Relaxed structures: Pm-3m TmTl(110) on Pm-3m HoTl(110)

1 cell of TmTl(110) on 1 of HoTl(110), with [001] along [001]; the film is strained by +0.6% and +0.6% in the plane and −0.5% along its normal. The learned potential PET-MAD placed the film on the substrate, for up to three pairs of terminations. DFT then relaxed up to 6 Å on each side of the interface, with the rest of the substrate held and the rest of the film rigid, and the same atoms of each slab alone.

The interface (5 Ho, 10 Tl and 5 Tm atoms), relaxed in r2SCAN+rVV10:
20
Lattice="3.7311 0 0 0 5.2765 0 0 0 38.4" pbc="T T F"
Tl 1.858 2.643 7.06
Ho 3.724 0.007 7.166
Tl 1.862 0.008 9.856
Ho 3.729 2.643 9.863
Ho 0 0 12.529
Tl 1.866 2.638 12.529
Ho 3.726 2.549 15.19
Tl 1.861 5.19 15.173
Tl 1.859 2.445 17.835
Ho 3.724 5.083 17.835
Tm 3.721 2.329 20.461
Tl 1.857 4.958 20.482
Tl 1.855 2.262 23.081
Tm 3.721 4.907 23.08
Tm 3.721 2.253 25.677
Tl 1.856 4.891 25.677
Tm 3.718 4.897 28.34
Tl 1.854 2.262 28.356
Tm 3.713 2.263 31.046
Tl 1.848 4.9 31.149

The slab of Pm-3m HoTl(110) alone (5 Ho and 5 Tl atoms), relaxed in r2SCAN+rVV10:
10
Lattice="3.7311 0 0 0 5.2765 0 0 0 24" pbc="T T F"
Tl 1.858 2.643 6.545
Ho 3.724 0.007 6.65
Tl 1.862 0.008 9.34
Ho 3.729 2.643 9.347
Ho 0 0 12.014
Tl 1.866 2.638 12.014
Tl 1.863 0.076 14.675
Ho 3.728 2.706 14.666
Ho 3.726 0.165 17.379
Tl 1.86 2.818 17.473

The strained slab of Pm-3m TmTl(110) alone (5 Tl and 5 Tm atoms), relaxed in r2SCAN+rVV10:
10
Lattice="3.7311 0 0 0 5.2765 0 0 0 24" pbc="T T F"
Tl 1.849 4.931 6.559
Tm 3.713 2.283 6.698
Tl 1.851 2.216 9.364
Tm 3.715 4.847 9.355
Tm 3.717 2.155 11.992
Tl 1.851 4.793 11.992
Tl 1.849 2.163 14.671
Tm 3.713 4.798 14.655
Tm 3.709 2.164 17.361
Tl 1.843 4.801 17.464
